Relaxed structures from a DFT study of an adlayer of CH3O on Si-terminated NiSi2(111)

They can include metastable forms and reference structures, such as a clean host or a free molecule. Learned potentials proposed many of the starting structures, and made any amorphous part.

A slab (C13H39Ni36O13Si72), relaxed in rev-vdW-DF2 with the first 54 atoms held:
173
Lattice="11.5344 0 0 -5.7672 9.9891 0 0 0 27.5" pbc="T T F"
Si 0 2.22 6
Si 3.845 2.22 6
Si 7.69 2.22 6
Si -1.922 5.55 6
Si 1.922 5.55 6
Si 5.767 5.55 6
Si -3.845 8.879 6
Si 0 8.879 6
Si 3.845 8.879 6
Ni 1.922 1.11 6.785
Ni 5.767 1.11 6.785
Ni 9.612 1.11 6.785
Ni 0 4.44 6.785
Ni 3.845 4.44 6.785
Ni 7.69 4.44 6.785
Ni -1.922 7.769 6.785
Ni 1.922 7.769 6.785
Ni 5.767 7.769 6.785
Si 0 0 7.57
Si 3.845 0 7.57
Si 7.69 0 7.57
Si -1.922 3.33 7.57
Si 1.922 3.33 7.57
Si 5.767 3.33 7.57
Si -3.845 6.659 7.57
Si 0 6.659 7.57
Si 3.845 6.659 7.57
Si 1.922 1.11 9.139
Si 5.767 1.11 9.139
Si 9.612 1.11 9.139
Si 0 4.44 9.139
Si 3.845 4.44 9.139
Si 7.69 4.44 9.139
Si -1.922 7.769 9.139
Si 1.922 7.769 9.139
Si 5.767 7.769 9.139
Ni 0 0 9.924
Ni 3.845 0 9.924
Ni 7.69 0 9.924
Ni -1.922 3.33 9.924
Ni 1.922 3.33 9.924
Ni 5.767 3.33 9.924
Ni -3.845 6.659 9.924
Ni 0 6.659 9.924
Ni 3.845 6.659 9.924
Si 0 2.22 10.709
Si 3.845 2.22 10.709
Si 7.69 2.22 10.709
Si -1.922 5.55 10.709
Si 1.922 5.55 10.709
Si 5.767 5.55 10.709
Si -3.845 8.879 10.709
Si 0 8.879 10.709
Si 3.845 8.879 10.709
Si -1.917 3.324 12.308
Si 1.966 3.284 12.286
Si 5.781 3.308 12.266
Si 0.017 6.646 12.309
Si 3.869 6.638 12.277
Si -3.826 6.665 12.274
Si -1.874 9.968 12.271
Si 1.945 9.969 12.276
Si 5.785 9.956 12.298
Ni 0.03 2.176 13.019
Ni 7.672 2.194 13.032
Ni 1.983 5.512 13.032
Ni 5.792 5.527 13.029
Ni -3.79 8.879 13.047
Ni 3.896 2.177 13.055
Ni -1.957 5.568 13.084
Ni 3.845 8.831 13.071
Ni 0.041 8.879 13.068
Si 0.02 4.418 13.741
Si 9.606 1.096 13.783
Si 3.894 4.396 13.843
Si 5.815 7.747 13.75
Si 1.976 1.097 13.909
Si 7.669 4.399 13.905
Si 1.92 7.741 13.915
Si 5.789 1.063 14.034
Si -1.862 7.803 13.957
Si 0.053 2.153 15.428
Si 3.942 2.207 15.442
Si 7.667 2.207 15.432
Si 1.94 5.507 15.425
Si 5.808 5.527 15.442
Si -1.95 5.526 15.47
Si -3.699 8.894 15.47
Si 0.091 8.866 15.503
Si 3.892 8.883 15.514
Ni 9.61 1.106 16.016
Ni -0.006 4.399 15.963
Ni 5.864 7.822 15.954
Ni 3.85 4.412 16.09
Ni 1.992 1.091 16.218
Ni 7.713 4.433 16.201
Ni 2.051 7.73 16.177
Ni -1.767 7.668 16.278
Ni 5.787 1.129 16.428
Si -1.798 3.254 16.838
Si 4.041 6.65 16.815
Si 0.016 0.007 16.917
Si 1.867 3.346 16.887
Si -3.826 6.786 16.948
Si 7.835 0.022 17.099
Si -0.348 6.093 17.412
Si 3.653 0.548 17.628
O 1.126 6.796 17.909
O 7.135 3.577 18.013
O -1.751 8.911 18.04
Si 5.843 2.463 18.218
O 4.583 3.547 18.445
O 4.242 6.324 18.428
H 0.259 8.565 18.386
O -1.623 3.293 18.495
O 1.701 3.811 18.485
O -4.112 7.301 18.525
O 5.376 9.92 18.542
O 2.423 9.555 18.672
H 8.291 4.971 18.931
O -1.187 5.948 18.85
C -0.622 8.881 18.936
H 6.514 5.26 19.032
C 7.311 4.512 19.08
O 3.434 1.141 19.196
H 9.893 1.339 19.179
H 8.355 2.21 19.324
C 1.577 6.757 19.266
H 2.407 7.441 19.332
H 4.405 8.166 19.347
H -0.42 9.871 19.349
H 1.602 1.988 19.428
C 9.44 2.31 19.399
H 1.89 5.739 19.516
H -4.333 9.862 19.503
H 0.145 3.013 19.575
C 1.236 3.002 19.552
C 4.585 7.106 19.55
O 6.187 1.809 19.731
H 3.366 4.636 19.668
C -5.401 9.919 19.725
C 4.203 3.949 19.76
H 5.642 6.961 19.791
C -3.542 7.267 19.816
H -2.478 7.489 19.781
H -0.834 8.179 19.751
H 0.792 7.09 19.952
H 7.301 4.008 20.055
C 2.291 9.656 20.068
C -0.982 5.464 20.163
H 0.155 0.839 20.31
H 3.891 3.077 20.347
H 5.024 4.468 20.278
H -0.038 4.925 20.276
H 7.858 6.292 20.311
H 5.846 9.059 20.346
H 8.288 0.67 20.432
H 9.709 2.629 20.423
H -1.805 4.79 20.438
H 3.987 6.772 20.417
H -4.054 8.008 20.441
H 1.279 9.392 20.407
C 3.424 0.616 20.506
H 1.629 3.41 20.502
H 3.002 8.961 20.542
H -2.567 9.531 20.535
H -0.988 6.311 20.877
H 4.391 0.775 21
H 2.651 1.147 21.09
C 6.396 2.115 21.095
H 7.424 2.474 21.28
H 5.694 2.87 21.476
H 6.266 1.194 21.689

A slab (C13H39Ni36O13Si72), relaxed in rev-vdW-DF2 with the first 54 atoms held:
173
Lattice="11.5344 0 0 -5.7672 9.9891 0 0 0 27.5" pbc="T T F"
Si 0 2.22 6
Si 3.845 2.22 6
Si 7.69 2.22 6
Si -1.922 5.55 6
Si 1.922 5.55 6
Si 5.767 5.55 6
Si -3.845 8.879 6
Si 0 8.879 6
Si 3.845 8.879 6
Ni 1.922 1.11 6.785
Ni 5.767 1.11 6.785
Ni 9.612 1.11 6.785
Ni 0 4.44 6.785
Ni 3.845 4.44 6.785
Ni 7.69 4.44 6.785
Ni -1.922 7.769 6.785
Ni 1.922 7.769 6.785
Ni 5.767 7.769 6.785
Si 0 0 7.57
Si 3.845 0 7.57
Si 7.69 0 7.57
Si -1.922 3.33 7.57
Si 1.922 3.33 7.57
Si 5.767 3.33 7.57
Si -3.845 6.659 7.57
Si 0 6.659 7.57
Si 3.845 6.659 7.57
Si 1.922 1.11 9.139
Si 5.767 1.11 9.139
Si 9.612 1.11 9.139
Si 0 4.44 9.139
Si 3.845 4.44 9.139
Si 7.69 4.44 9.139
Si -1.922 7.769 9.139
Si 1.922 7.769 9.139
Si 5.767 7.769 9.139
Ni 0 0 9.924
Ni 3.845 0 9.924
Ni 7.69 0 9.924
Ni -1.922 3.33 9.924
Ni 1.922 3.33 9.924
Ni 5.767 3.33 9.924
Ni -3.845 6.659 9.924
Ni 0 6.659 9.924
Ni 3.845 6.659 9.924
Si 0 2.22 10.709
Si 3.845 2.22 10.709
Si 7.69 2.22 10.709
Si -1.922 5.55 10.709
Si 1.922 5.55 10.709
Si 5.767 5.55 10.709
Si -3.845 8.879 10.709
Si 0 8.879 10.709
Si 3.845 8.879 10.709
Si -1.906 3.328 12.31
Si 1.963 3.303 12.279
Si 5.781 3.312 12.27
Si 0.012 6.638 12.312
Si 3.876 6.63 12.284
Si -3.818 6.656 12.276
Si -5.727 9.958 12.302
Si -1.886 9.974 12.266
Si 1.948 9.965 12.277
Ni 0.052 2.193 13.022
Ni 3.88 2.196 13.035
Ni 7.674 2.193 13.037
Ni 5.797 5.525 13.034
Ni 0.02 8.888 13.047
Ni 1.978 5.511 13.051
Ni -1.948 5.556 13.09
Ni 3.87 8.834 13.056
Ni -3.776 8.864 13.053
Si 9.628 1.106 13.724
Si 0.027 4.425 13.808
Si 1.914 7.749 13.809
Si 5.835 7.739 13.784
Si 1.981 1.083 13.898
Si 3.894 4.407 13.856
Si 7.679 4.409 13.921
Si 5.763 1.083 13.984
Si -1.851 7.775 13.992
Si 0.095 2.159 15.438
Si 3.908 2.222 15.407
Si 7.683 2.196 15.422
Si -1.915 5.498 15.502
Si 5.819 5.501 15.471
Si 1.946 5.554 15.504
Si -3.677 8.845 15.482
Si 0.082 8.863 15.469
Si 3.98 8.885 15.492
Ni 9.662 1.114 15.939
Ni 0.018 4.393 16.05
Ni 2.071 7.806 16.035
Ni 5.892 7.768 16.001
Ni 3.868 4.411 16.099
Ni 2.005 1.043 16.198
Ni 7.735 4.394 16.221
Ni 5.737 1.157 16.33
Ni -1.696 7.605 16.338
Si 7.787 0.028 16.828
Si 3.973 6.665 16.834
Si -1.782 3.213 16.886
Si 1.919 3.321 16.88
Si -5.741 9.976 16.935
Si -3.774 6.745 16.983
Si 3.694 0.496 17.596
Si -0.314 5.966 17.661
O 7.159 3.484 18.009
O -1.678 8.861 18.012
Si 5.83 2.409 18.211
H 0.331 8.462 18.349
O 1.129 6.454 18.383
O 7.92 0.188 18.466
O -1.648 3.197 18.541
O 4.629 3.562 18.451
O 1.861 3.67 18.499
O 3.946 6.467 18.487
O -4.029 7.302 18.544
O 5.316 9.918 18.55
H 8.269 4.905 18.933
H 6.495 5.198 18.938
C -0.545 8.802 18.904
O -1.348 5.825 18.982
O 3.415 1.075 19.15
C 7.285 4.451 19.052
H 5.488 7.695 19.067
H 2.722 8.305 19.083
H 1.376 1.817 19.223
H -0.321 9.787 19.324
H 9.872 1.308 19.351
H 8.361 2.192 19.52
C 9.445 2.291 19.537
C 1.23 2.866 19.47
H 0.161 3.088 19.503
C 4.777 6.996 19.497
C 2.464 9.281 19.497
H -4.434 9.767 19.589
O 6.101 1.755 19.722
H 3.466 4.661 19.722
H -0.774 8.088 19.703
C 4.217 3.876 19.783
C 1.398 6.332 19.776
C -5.504 9.897 19.767
C -3.611 7.228 19.884
H 7.211 3.98 20.043
H 5.318 6.187 20.005
H 2.429 6.631 19.952
H -2.557 7.492 19.984
H 1.299 5.295 20.108
H 3.312 9.666 20.084
H 1.6 9.177 20.177
H 0.093 0.839 20.328
H 3.791 2.992 20.268
C -1.268 5.333 20.311
H 7.771 6.23 20.319
H 4.163 7.502 20.261
H 5.067 4.229 20.388
H -0.473 4.596 20.449
H 0.74 6.977 20.377
H 5.662 9.075 20.397
C 3.413 0.535 20.454
H 9.78 2.673 20.517
H 1.687 3.067 20.455
H -4.22 7.922 20.477
H -2.56 9.447 20.463
H -2.216 4.848 20.577
H 4.376 0.703 20.951
H 2.63 1.044 21.041
H -1.105 6.164 21.02
C 6.41 1.92 21.082
H 7.404 2.369 21.239
H 6.428 0.926 21.565
H 5.663 2.542 21.606

A slab (C13H39Ni36O13Si72), relaxed in rev-vdW-DF2 with the first 54 atoms held:
173
Lattice="11.5344 0 0 -5.7672 9.9891 0 0 0 27.5" pbc="T T F"
Si 0 2.22 6
Si 3.845 2.22 6
Si 7.69 2.22 6
Si -1.922 5.55 6
Si 1.922 5.55 6
Si 5.767 5.55 6
Si -3.845 8.879 6
Si 0 8.879 6
Si 3.845 8.879 6
Ni 1.922 1.11 6.785
Ni 5.767 1.11 6.785
Ni 9.612 1.11 6.785
Ni 0 4.44 6.785
Ni 3.845 4.44 6.785
Ni 7.69 4.44 6.785
Ni -1.922 7.769 6.785
Ni 1.922 7.769 6.785
Ni 5.767 7.769 6.785
Si 0 0 7.57
Si 3.845 0 7.57
Si 7.69 0 7.57
Si -1.922 3.33 7.57
Si 1.922 3.33 7.57
Si 5.767 3.33 7.57
Si -3.845 6.659 7.57
Si 0 6.659 7.57
Si 3.845 6.659 7.57
Si 1.922 1.11 9.139
Si 5.767 1.11 9.139
Si 9.612 1.11 9.139
Si 0 4.44 9.139
Si 3.845 4.44 9.139
Si 7.69 4.44 9.139
Si -1.922 7.769 9.139
Si 1.922 7.769 9.139
Si 5.767 7.769 9.139
Ni 0 0 9.924
Ni 3.845 0 9.924
Ni 7.69 0 9.924
Ni -1.922 3.33 9.924
Ni 1.922 3.33 9.924
Ni 5.767 3.33 9.924
Ni -3.845 6.659 9.924
Ni 0 6.659 9.924
Ni 3.845 6.659 9.924
Si 0 2.22 10.709
Si 3.845 2.22 10.709
Si 7.69 2.22 10.709
Si -1.922 5.55 10.709
Si 1.922 5.55 10.709
Si 5.767 5.55 10.709
Si -3.845 8.879 10.709
Si 0 8.879 10.709
Si 3.845 8.879 10.709
Si -1.917 3.323 12.308
Si 1.966 3.284 12.286
Si 5.781 3.308 12.266
Si 0.017 6.646 12.309
Si 3.868 6.637 12.277
Si -3.826 6.665 12.275
Si -1.874 9.968 12.271
Si 1.945 9.969 12.275
Si 5.785 9.955 12.299
Ni 0.03 2.176 13.019
Ni 7.672 2.194 13.032
Ni 1.983 5.512 13.032
Ni 5.791 5.527 13.029
Ni -3.789 8.879 13.047
Ni 3.896 2.177 13.055
Ni -1.958 5.568 13.084
Ni 3.844 8.831 13.07
Ni 0.041 8.879 13.068
Si 0.02 4.418 13.741
Si 9.605 1.095 13.784
Si 3.894 4.395 13.846
Si 5.815 7.747 13.751
Si 1.976 1.097 13.909
Si 7.668 4.399 13.905
Si 1.921 7.74 13.916
Si 5.789 1.063 14.034
Si -1.862 7.803 13.958
Si 0.053 2.152 15.428
Si 3.942 2.206 15.442
Si 7.667 2.206 15.431
Si 1.94 5.506 15.426
Si 5.806 5.525 15.442
Si -1.951 5.525 15.469
Si -3.699 8.894 15.471
Si 0.092 8.864 15.502
Si 3.892 8.881 15.513
Ni 9.61 1.104 16.016
Ni -0.006 4.397 15.962
Ni 5.864 7.82 15.955
Ni 3.849 4.411 16.094
Ni 1.992 1.091 16.218
Ni 7.712 4.432 16.201
Ni 2.052 7.728 16.178
Ni -1.767 7.667 16.278
Ni 5.788 1.127 16.428
Si -1.798 3.252 16.838
Si 4.042 6.65 16.817
Si 0.016 0.006 16.917
Si 1.865 3.345 16.89
Si -3.828 6.786 16.949
Si 7.837 0.02 17.101
Si -0.348 6.09 17.412
Si 3.651 0.546 17.629
O 1.126 6.794 17.908
O 7.134 3.575 18.012
O -1.751 8.908 18.038
Si 5.842 2.461 18.216
O 4.58 3.543 18.442
O 4.245 6.324 18.43
H 0.26 8.562 18.38
O -1.622 3.29 18.496
O 1.693 3.812 18.487
O -4.111 7.297 18.529
O 5.377 9.925 18.543
O 2.424 9.554 18.674
H 8.291 4.969 18.927
O -1.187 5.946 18.851
C -0.62 8.879 18.931
H 6.514 5.259 19.031
C 7.311 4.511 19.078
O 3.431 1.134 19.199
H 9.895 1.339 19.187
H 8.355 2.208 19.324
C 1.577 6.757 19.265
H 2.407 7.441 19.329
H 4.406 8.167 19.35
H -0.417 9.869 19.344
H 1.626 1.996 19.448
C 9.44 2.31 19.402
H 1.89 5.739 19.517
H -4.326 9.86 19.495
H 0.146 2.992 19.572
C 1.237 3.004 19.558
C 4.585 7.107 19.553
O 6.185 1.809 19.731
H 3.361 4.632 19.663
H -0.831 8.178 19.747
C -5.393 9.918 19.723
C 4.199 3.947 19.756
H 5.641 6.962 19.795
C -3.538 7.262 19.818
H -2.475 7.485 19.782
H 0.792 7.091 19.951
H 7.302 4.009 20.053
C 2.288 9.655 20.07
C -0.981 5.459 20.163
H 0.167 0.837 20.311
H 3.891 3.075 20.345
H 5.02 4.469 20.272
H -0.041 4.914 20.273
H 7.862 6.287 20.312
H 5.855 9.056 20.343
H 8.289 0.667 20.436
H 9.705 2.634 20.425
H -1.808 4.79 20.439
H 3.985 6.773 20.419
H -4.05 8.003 20.444
H 1.274 9.396 20.406
C 3.429 0.609 20.509
H 1.612 3.43 20.506
H 2.994 8.956 20.546
H -2.563 9.524 20.538
H -0.98 6.305 20.878
H 4.399 0.768 20.997
H 2.659 1.14 21.097
C 6.394 2.119 21.094
H 7.421 2.479 21.278
H 5.69 2.873 21.474
H 6.266 1.199 21.691

A slab (C14H42Ni36O14Si72), relaxed in rev-vdW-DF2 with the first 54 atoms held:
178
Lattice="11.5344 0 0 -5.7672 9.9891 0 0 0 27.5" pbc="T T F"
Si 0 2.22 6
Si 3.845 2.22 6
Si 7.69 2.22 6
Si -1.922 5.55 6
Si 1.922 5.55 6
Si 5.767 5.55 6
Si -3.845 8.879 6
Si 0 8.879 6
Si 3.845 8.879 6
Ni 1.922 1.11 6.785
Ni 5.767 1.11 6.785
Ni 9.612 1.11 6.785
Ni 0 4.44 6.785
Ni 3.845 4.44 6.785
Ni 7.69 4.44 6.785
Ni -1.922 7.769 6.785
Ni 1.922 7.769 6.785
Ni 5.767 7.769 6.785
Si 0 0 7.57
Si 3.845 0 7.57
Si 7.69 0 7.57
Si -1.922 3.33 7.57
Si 1.922 3.33 7.57
Si 5.767 3.33 7.57
Si -3.845 6.659 7.57
Si 0 6.659 7.57
Si 3.845 6.659 7.57
Si 1.922 1.11 9.139
Si 5.767 1.11 9.139
Si 9.612 1.11 9.139
Si 0 4.44 9.139
Si 3.845 4.44 9.139
Si 7.69 4.44 9.139
Si -1.922 7.769 9.139
Si 1.922 7.769 9.139
Si 5.767 7.769 9.139
Ni 0 0 9.924
Ni 3.845 0 9.924
Ni 7.69 0 9.924
Ni -1.922 3.33 9.924
Ni 1.922 3.33 9.924
Ni 5.767 3.33 9.924
Ni -3.845 6.659 9.924
Ni 0 6.659 9.924
Ni 3.845 6.659 9.924
Si 0 2.22 10.709
Si 3.845 2.22 10.709
Si 7.69 2.22 10.709
Si -1.922 5.55 10.709
Si 1.922 5.55 10.709
Si 5.767 5.55 10.709
Si -3.845 8.879 10.709
Si 0 8.879 10.709
Si 3.845 8.879 10.709
Si 3.875 -0.001 12.295
Si 7.697 0.003 12.286
Si -1.898 3.322 12.288
Si 1.956 3.283 12.264
Si 5.814 3.335 12.264
Si 3.843 6.631 12.305
Si -3.818 6.654 12.275
Si 0.008 6.656 12.3
Si -5.75 9.957 12.273
Ni 0.036 2.172 13.028
Ni 3.914 2.233 13.028
Ni 1.896 5.471 13.024
Ni 5.81 5.547 13.046
Ni 7.708 2.23 13.056
Ni -1.923 5.545 13.08
Ni -3.828 8.873 13.067
Ni 0.021 8.893 13.093
Ni 3.845 8.877 13.05
Si 9.62 1.114 13.827
Si 1.927 7.707 13.847
Si 1.992 1.129 13.876
Si -0.01 4.378 13.887
Si 3.881 4.441 13.888
Si -1.903 7.752 13.914
Si 5.791 7.768 13.876
Si 5.82 1.12 13.979
Si 7.692 4.416 14.001
Si 0.04 2.156 15.413
Si 3.996 2.291 15.4
Si 1.923 5.389 15.402
Si 5.814 5.577 15.413
Si 3.869 8.733 15.427
Si -3.735 8.882 15.447
Si 7.731 2.178 15.472
Si -1.905 5.441 15.473
Si 0.032 8.811 15.53
Ni 9.631 0.967 16.041
Ni 2.112 1.144 16.134
Ni 1.987 7.551 16.095
Ni 5.884 7.788 16.146
Ni 0.054 4.327 16.163
Ni 3.918 4.519 16.203
Ni -1.87 7.621 16.191
Ni 5.778 0.99 16.306
Ni 7.699 4.361 16.366
Si 0.14 0.058 16.747
Si 2.006 9.73 16.854
Si 0.135 6.528 16.984
Si 7.702 6.559 17.037
Si 2.233 3.256 17.128
Si 5.696 3.999 17.497
Si 3.798 0.488 17.566
Si 3.361 6.355 17.612
O -2.183 8.796 17.798
O -1.038 4.083 17.875
O 4.764 7.313 17.855
O 5.721 2.356 17.959
Si 8.876 3.611 18.142
O -0.025 0.244 18.39
O 9.196 1.987 18.472
O 2.338 9.562 18.48
H 0.092 2.491 18.555
O -3.944 6.952 18.644
O 0.344 6.378 18.657
O 2.649 3.243 18.77
C -0.155 3.523 18.834
H 0.709 4.173 18.827
H 7.139 1.211 18.869
H -1.752 7.181 18.881
O 5.746 4.772 18.978
C -1.685 8.248 19.001
C 6.458 2.004 19.136
O 3.925 0.898 19.194
H 1.689 1.081 19.161
O 2.974 5.997 19.207
C 5.015 7.738 19.191
H 5.957 8.25 19.194
H -0.65 8.56 19.153
H -4.129 9.311 19.239
C 1.025 0.231 19.328
H 1.329 7.994 19.336
H 7.031 2.861 19.489
H 4.223 8.42 19.522
H 9.783 0.409 19.624
C 1.654 9.009 19.573
O 8.618 4.276 19.675
C 9.407 1.42 19.763
H -0.597 3.537 19.835
H -1.246 5.641 19.796
H 5.092 6.866 19.839
H -2.306 8.543 19.848
H 5.777 1.7 19.926
C -0.255 6.095 19.901
H 0.785 9.623 19.858
C 7.617 6.743 20.032
C 2.189 3.236 20.096
H 4.598 3.484 20.122
C 5.289 4.321 20.233
H 0.582 0.277 20.34
H 8.471 1.378 20.341
H 1.426 2.472 20.301
H 6.968 5.917 20.316
H 10.146 1.98 20.351
H 1.779 4.208 20.38
H -2.904 6.534 20.387
H 2.34 8.999 20.435
H 0.378 5.401 20.467
H -0.337 7.016 20.509
H -4.263 7.661 20.54
C 3.918 0.645 20.57
C 2.8 6.371 20.555
H 1.806 6.784 20.74
H 3.027 3.037 20.773
H 4.78 5.138 20.754
H 2.928 0.31 20.93
H 6.134 4.004 20.867
H 3.527 7.118 20.901
H -1.106 9.873 20.866
H 4.17 1.566 21.123
C 8.738 4.024 21.055
H 2.914 5.485 21.198
H 8.14 3.155 21.375
H -1.751 3.85 21.369
H 8.37 4.903 21.61

A slab (C14H42Ni36O14Si72), relaxed in rev-vdW-DF2 with the first 54 atoms held:
178
Lattice="11.5344 0 0 -5.7672 9.9891 0 0 0 27.5" pbc="T T F"
Si 0 2.22 6
Si 3.845 2.22 6
Si 7.69 2.22 6
Si -1.922 5.55 6
Si 1.922 5.55 6
Si 5.767 5.55 6
Si -3.845 8.879 6
Si 0 8.879 6
Si 3.845 8.879 6
Ni 1.922 1.11 6.785
Ni 5.767 1.11 6.785
Ni 9.612 1.11 6.785
Ni 0 4.44 6.785
Ni 3.845 4.44 6.785
Ni 7.69 4.44 6.785
Ni -1.922 7.769 6.785
Ni 1.922 7.769 6.785
Ni 5.767 7.769 6.785
Si 0 0 7.57
Si 3.845 0 7.57
Si 7.69 0 7.57
Si -1.922 3.33 7.57
Si 1.922 3.33 7.57
Si 5.767 3.33 7.57
Si -3.845 6.659 7.57
Si 0 6.659 7.57
Si 3.845 6.659 7.57
Si 1.922 1.11 9.139
Si 5.767 1.11 9.139
Si 9.612 1.11 9.139
Si 0 4.44 9.139
Si 3.845 4.44 9.139
Si 7.69 4.44 9.139
Si -1.922 7.769 9.139
Si 1.922 7.769 9.139
Si 5.767 7.769 9.139
Ni 0 0 9.924
Ni 3.845 0 9.924
Ni 7.69 0 9.924
Ni -1.922 3.33 9.924
Ni 1.922 3.33 9.924
Ni 5.767 3.33 9.924
Ni -3.845 6.659 9.924
Ni 0 6.659 9.924
Ni 3.845 6.659 9.924
Si 0 2.22 10.709
Si 3.845 2.22 10.709
Si 7.69 2.22 10.709
Si -1.922 5.55 10.709
Si 1.922 5.55 10.709
Si 5.767 5.55 10.709
Si -3.845 8.879 10.709
Si 0 8.879 10.709
Si 3.845 8.879 10.709
Si -1.905 3.302 12.298
Si 1.942 3.3 12.286
Si 5.811 3.326 12.269
Si -3.797 6.625 12.275
Si 0.02 6.659 12.3
Si 3.843 6.657 12.292
Si -1.889 9.98 12.294
Si 1.924 9.983 12.274
Si 5.777 9.96 12.28
Ni 3.913 2.232 13.024
Ni 1.918 5.505 13.034
Ni 5.8 5.562 13.011
Ni -3.826 8.833 13.033
Ni 0.012 2.171 13.05
Ni 7.704 2.191 13.056
Ni -1.884 5.525 13.07
Ni 0.017 8.894 13.093
Ni 3.836 8.898 13.056
Si 1.986 1.099 13.772
Si 0.007 4.392 13.918
Si 3.886 4.442 13.87
Si 7.707 4.412 13.859
Si -1.882 7.716 13.9
Si 1.927 7.743 13.904
Si 5.766 7.787 13.851
Si 5.812 1.093 14.044
Si 9.588 1.108 13.98
Si 0.058 2.136 15.424
Si 3.997 2.295 15.42
Si 1.931 5.442 15.403
Si 5.734 5.665 15.362
Si -3.718 8.831 15.402
Si 7.657 2.163 15.512
Si 0.013 8.808 15.536
Si 3.836 8.846 15.45
Si -1.92 5.322 15.563
Ni 2.126 1.085 15.992
Ni 7.523 4.385 16.097
Ni -1.836 7.547 16.145
Ni 5.857 7.869 16.107
Ni 0.052 4.255 16.238
Ni 3.939 4.513 16.181
Ni 1.997 7.616 16.179
Ni 9.606 1.031 16.272
Ni 5.687 0.941 16.399
Si 0.218 0.087 16.797
Si 2.092 3.27 16.9
Si 7.67 6.526 16.882
Si 0.199 6.432 17.01
Si 1.812 9.693 17.184
Si 5.755 3.946 17.509
Si 3.532 6.327 17.493
Si 3.592 0.32 17.588
O -2.219 8.603 17.811
O 4.788 7.455 17.921
O 5.818 2.289 18.012
O 9.888 2.251 18.002
H 4.124 9.41 18.223
Si -0.85 3.76 18.322
O 0.564 0.024 18.403
O 2.124 2.9 18.489
O 7.592 6.555 18.536
H 7.932 2.061 18.573
O 0.285 5.973 18.651
C 4.203 8.457 18.761
O 1.436 9.486 18.847
O -2.164 4.641 18.898
H -1.583 6.989 18.85
C -1.524 8.07 18.936
H -0.486 8.428 18.909
C 8.929 1.913 18.996
O 5.558 4.678 19.006
H 3.193 8.154 19.024
O 3.06 5.965 19.055
H -4.168 8.528 19.105
O 3.342 0.708 19.206
H 9.076 0.87 19.273
H 5.613 0.846 19.419
C 5.715 1.922 19.39
C -4.329 7.52 19.481
H 3.647 3.748 19.585
C 0.403 0.585 19.672
C 2.607 3.428 19.694
H 1.406 7.346 19.702
H 6.15 7.391 19.73
H 4.798 8.595 19.667
H 1.06 1.448 19.758
O -0.071 3.441 19.767
H 10.904 0.89 19.862
H 6.622 2.21 19.927
H 4.857 2.4 19.858
H 9.036 2.529 19.899
C 0.658 6.576 19.871
H -2.002 8.365 19.867
H 7.263 4.064 20.021
H 1.999 4.274 20.007
C 6.312 4.569 20.197
C -2.181 5.063 20.25
C 1.67 9.598 20.233
H -2.869 5.898 20.348
C 3.632 6.184 20.319
H 4.678 6.496 20.261
H -0.205 7.019 20.393
H -3.751 7.377 20.411
H -5.092 9.815 20.429
H 2.525 2.65 20.46
H 1.072 5.796 20.524
C 3.51 0.401 20.567
H 7.535 0.649 20.572
H -1.196 5.373 20.602
H 6.522 5.564 20.602
H 2.577 9.059 20.553
H 0.814 9.156 20.771
H -1.273 9.953 20.799
H 9.003 4.264 20.93
H 3.593 5.258 20.914
H 3.066 6.954 20.876
H -3.035 9.692 20.918
H 5.737 4.016 20.961
C -0.189 3.147 21.129
H 3.422 1.319 21.172
H 0.624 2.468 21.439
H -1.141 2.656 21.396
H -0.098 4.06 21.746
